Relaxed structures from a DFT study of an O vacancy in a stack of monoclinic HfO2(001) between Ti3AlC(001) electrodes

They can include metastable forms and reference structures, such as a clean host or a free molecule. Learned potentials proposed many of the starting structures, and made any amorphous part.

A periodic cell (Al24C16Hf60O119Ti56, net moment 3.5 μB), relaxed in HSE06:
275
Lattice="11.465 0 0 0.1213 11.555 0 -0.1703 -0.0264 27.0617" pbc="T T T"
Al 5.245 0.051 0.025
Ti 5.613 3.129 0.006
Al 8.385 8.829 0.029
Al 10.985 0.02 0.06
Ti 2.579 6.076 0.057
Al 8.27 3.107 0.23
Al 5.41 5.797 0.231
Al 2.527 8.805 0.196
Ti 1.054 1.579 1.835
Ti 6.859 10.22 1.813
Ti 3.884 1.578 1.856
Ti 1.094 4.419 1.883
Ti 9.707 7.316 1.939
C 2.442 0.122 1.984
C 8.191 0.108 2.033
Ti 6.732 1.518 2.008
Ti 9.648 1.543 2.046
Ti 3.904 4.406 2.038
Ti 6.89 7.376 1.989
C 5.411 8.769 2.007
C 11.15 8.776 2.049
Ti 9.699 10.198 1.982
Ti 4.032 10.254 2.009
C 5.359 2.999 2.076
C 11.09 2.993 2.055
Ti 9.721 4.484 2.125
C 2.519 5.882 2.105
C 8.262 5.889 2.094
Ti 1.049 7.275 2.058
Ti 3.982 7.311 2.135
Ti 1.121 10.233 2.081
Ti 6.808 4.457 2.229
Ti 8.098 0.017 4.096
Al 5.321 0.101 4.107
Al 11.055 0.129 4.087
Ti 2.522 0.224 4.071
Ti 5.246 2.895 4.144
Al 2.485 2.987 4.121
Al 8.24 2.974 4.148
Ti 11.215 3.05 4.139
Ti 11.057 8.689 4.128
Al 2.557 8.763 4.111
Al 8.275 8.771 4.122
Ti 5.523 8.858 4.1
Ti 2.423 5.76 4.167
Al 5.386 5.895 4.163
Al 11.12 5.878 4.172
Ti 8.331 5.989 4.213
Ti 1.121 10.215 6.035
Ti 9.658 1.526 6.135
Ti 3.975 7.325 6.144
C 2.458 0.105 6.158
C 8.195 0.096 6.173
C 5.372 2.977 6.202
C 11.084 2.993 6.224
Ti 6.821 4.42 6.163
C 5.417 8.771 6.172
C 11.138 8.761 6.224
Ti 9.699 10.181 6.167
Ti 4.05 10.265 6.188
Ti 6.714 1.47 6.258
Ti 1.088 1.596 6.268
Ti 3.898 4.396 6.253
Ti 9.725 4.486 6.28
C 2.526 5.884 6.263
Ti 1.045 7.274 6.275
Ti 6.87 7.354 6.299
Ti 6.868 10.201 6.349
Ti 3.903 1.543 6.375
C 8.243 5.887 6.357
Ti 9.679 7.341 6.434
Ti 1.089 4.422 6.463
Al 8.254 2.901 8.035
Al 2.55 8.876 8
Al 11.033 0.027 8.054
Al 5.367 5.825 8.124
Ti 5.359 8.585 8.24
Al 5.297 0.066 8.332
Ti 8.275 0.164 8.269
Al 2.609 3.069 8.291
Ti 5.412 3.083 8.282
Al 11.08 5.861 8.258
Ti 11.315 8.955 8.333
Ti 2.374 11.539 8.254
Ti 11.096 2.749 8.353
Ti 2.614 6.146 8.409
Al 8.38 8.946 8.387
Ti 8.22 5.496 8.513
O 2.458 0.684 10
O 3.477 3.23 9.971
O 10.411 5.843 9.988
O 8.061 0.96 10.129
O 5.753 8.282 10.105
O 0.223 2.359 10.301
O 11.27 8.598 10.26
O 5.268 11.45 10.284
O 2.525 6.708 10.427
O 7.601 4.85 10.517
Hf 6.412 6.441 10.873
Hf 1.805 8.527 10.868
Hf 4.066 1.559 10.967
Hf 10.961 4.104 10.966
Hf 7.723 2.863 11.082
Hf 8.815 10.966 11.095
Hf 0.844 0.637 11.22
Hf 3.204 4.956 11.229
Hf 10.15 7.35 11.355
Hf 5.432 9.762 11.376
O 5.812 2.471 11.566
O 8.133 7.275 11.618
O 10.395 0.096 11.731
O 1.234 4.663 11.733
O 3.488 9.386 11.675
O 9.598 3.096 12.128
O 5.095 5.392 12.086
O 7.349 10.048 12.239
O 2.737 0.778 12.409
O 0.563 7.608 12.404
O 1.248 10.172 12.465
O 3.548 3.2 12.617
O 10.412 5.575 12.59
O 5.85 7.857 12.635
O 8.107 0.891 12.65
O 9.72 8.737 12.917
O 0.474 1.681 13.014
O 7.39 3.858 13.049
O 2.869 6.091 13.11
O 5.098 10.847 13.147
Hf 9.961 1.239 13.508
Hf 5.42 3.533 13.466
Hf 7.728 8.197 13.485
Hf 3.083 10.475 13.509
Hf 0.878 5.834 13.552
Hf 9.077 4.548 13.879
Hf 4.535 6.861 13.919
Hf 0.013 9.186 13.895
Hf 6.882 11.509 13.946
Hf 2.231 2.226 13.959
O 5.8 1.738 14.284
O 8.221 6.389 14.274
O 3.589 8.641 14.291
O 10.583 11.013 14.335
O 1.343 4.024 14.357
O 10.002 2.887 14.836
O 5.402 5.134 14.846
O 0.915 7.484 14.94
O 7.799 9.807 14.87
O 3.11 0.547 14.961
O 8.482 0.807 15.194
O 10.843 5.423 15.18
O 6.272 7.732 15.197
O 1.676 10.051 15.157
O 8.071 4.263 15.711
O 10.369 8.83 15.676
O 1.131 1.901 15.753
O 3.563 6.578 15.797
O 5.9 11.201 15.787
Hf 4.787 1.445 16.141
Hf 0.25 3.739 16.134
Hf 7.162 6.064 16.131
Hf 2.588 8.347 16.143
Hf 9.489 10.666 16.12
Hf 8.542 2.447 16.529
Hf 3.995 4.721 16.537
Hf 1.641 0.114 16.581
Hf 10.896 7.056 16.553
Hf 6.32 9.372 16.558
O 6.538 2.168 16.904
O 1.987 4.461 16.911
O 4.316 9.104 16.916
O 8.886 6.719 16.963
O 11.223 11.319 16.956
O 10.421 2.715 17.476
O 5.883 5.037 17.504
O 1.32 7.326 17.539
O 8.219 9.65 17.52
O 3.531 0.4 17.556
O 4.258 2.857 17.741
O 8.834 0.561 17.776
O 11.191 5.18 17.803
O 6.629 7.49 17.807
O 2.062 9.784 17.827
O 1.266 1.122 18.398
O 8.172 3.503 18.351
O 3.637 5.686 18.434
O 10.522 8.117 18.359
O 5.955 10.35 18.415
Hf 10.721 0.833 18.742
Hf 6.17 3.163 18.723
Hf 1.628 5.452 18.761
Hf 8.516 7.788 18.779
Hf 3.957 10.08 18.781
Hf 3.012 1.819 19.183
Hf 9.893 4.188 19.165
Hf 5.359 6.476 19.195
Hf 0.783 8.76 19.204
Hf 7.693 11.093 19.176
O 6.646 1.352 19.538
O 2.015 3.587 19.512
O 4.361 8.24 19.549
O 11.363 10.589 19.616
O 9.064 6.034 19.677
O 10.77 2.501 20.052
O 1.677 7.085 20.142
O 3.9 0.144 20.154
O 6.279 4.781 20.164
O 8.585 9.414 20.158
O 4.7 2.74 20.337
O 9.265 0.409 20.366
O 0.152 5.03 20.449
O 7.036 7.355 20.415
O 2.476 9.643 20.537
O 8.802 3.856 20.953
O 11.154 8.416 21.011
O 6.652 10.809 21.003
O 1.963 1.484 21.064
O 4.372 6.179 21.057
Hf 5.545 1.016 21.337
Hf 1.015 3.309 21.337
Hf 7.929 5.661 21.443
Hf 3.409 7.944 21.435
Hf 10.295 10.284 21.395
Hf 9.237 2.05 21.723
Hf 4.862 4.327 21.799
Hf 0.232 6.643 21.831
Hf 7.111 9 21.836
Hf 2.48 11.233 21.917
O 2.814 3.948 22.12
O 7.286 1.647 22.238
O 5.097 8.74 22.218
O 0.52 10.903 22.367
O 11.126 2.316 22.542
O 9.734 5.977 22.515
O 2.106 6.871 22.682
O 4.248 0.04 22.783
O 6.681 4.658 22.839
O 9.068 9.235 22.77
O 9.57 0.23 22.935
O 5.038 2.458 22.899
O 7.437 7.198 22.965
O 0.567 4.73 23.117
O 2.851 9.34 23.3
O 8.862 3.144 23.582
O 11.327 7.761 23.625
O 4.432 5.328 23.657
O 6.785 10.085 23.668
O 1.948 0.719 23.841
Hf 2.499 4.885 23.93
Hf -0.06 0.82 23.954
Hf 6.977 2.545 24.108
Hf 9.31 7.373 24.079
Hf 4.809 9.798 24.109
Hf 3.772 1.588 24.337
Hf 10.379 4.207 24.27
Hf 6.122 6.205 24.438
Hf 8.656 10.677 24.381
Hf 1.616 8.14 24.502
O 5.316 8.002 24.894
O 7.623 0.812 24.974
O 2.653 3.213 25.019
O 11.157 2.539 25.089
O 8.091 6.099 25.097
O 2.231 6.391 25.197
O 5.351 2.374 25.318
O 10.578 11.226 25.3
O 9.011 8.875 25.41
O 4.299 11.448 25.408
Al 10.851 5.793 26.941
Ti 5.156 8.512 26.929
Ti 7.888 0.378 27.003
Al 2.393 3.03 26.96
Ti 10.866 3.007 26.978
Ti 7.938 5.699 27.019
Ti 11.054 8.712 27.028
Ti 2.502 11.442 26.951
